Relaxed crystal structures

SnV3O9 (P-1), relaxed in r2SCAN+U:
{"group": "P-1", "cell": {"a": 6.586, "b": 6.724, "c": 9.442, "alpha": 107, "beta": 65.9, "gamma": 103.31}, "sites": [["Sn", "2i", 0.3294, 0.8384, 0.766], ["V", "2i", 0.921, 0.4779, 0.7618], ["V", "2i", 0.8559, 0.9924, 0.8091], ["V", "2i", 0.45, 0.3277, 0.6603], ["O", "2i", 0.7769, 0.5123, 0.9441], ["O", "2i", 0.8474, 0.1122, -0.0059], ["O", "2i", 0.4733, 0.2107, 0.4712], ["O", "2i", 0.0293, 0.782, 0.7303], ["O", "2i", 0.252, 0.5166, 0.7338], ["O", "2i", 0.352, 0.1447, 0.7713], ["O", "2i", 0.5999, 0.8653, 0.8195], ["O", "2i", 0.7048, 0.4436, 0.6599], ["O", "2i", 0.9376, 0.1744, 0.6994]]}

CoMnV4O12 (C2/m), relaxed in r2SCAN+U:
{"group": "C2/m", "cell": {"a": 9.294, "b": 3.487, "c": 13.42, "beta": 111.98}, "sites": [["Co", "2a", 0, 0, 0], ["Mn", "2c", 0, 0, 0.5], ["V", "4i", 0.3065, 0.5, 0.1702], ["V", "4i", 0.3081, 0.5, 0.6757], ["O", "4i", 0.1513, 0.5, 0.0556], ["O", "4i", 0.4623, 0.5, 0.1364], ["O", "4i", 0.1936, 0.5, 0.2804], ["O", "4i", 0.1555, 0.5, 0.5583], ["O", "4i", 0.4653, 0.5, 0.6441], ["O", "4i", 0.1934, 0.5, 0.7848]]}
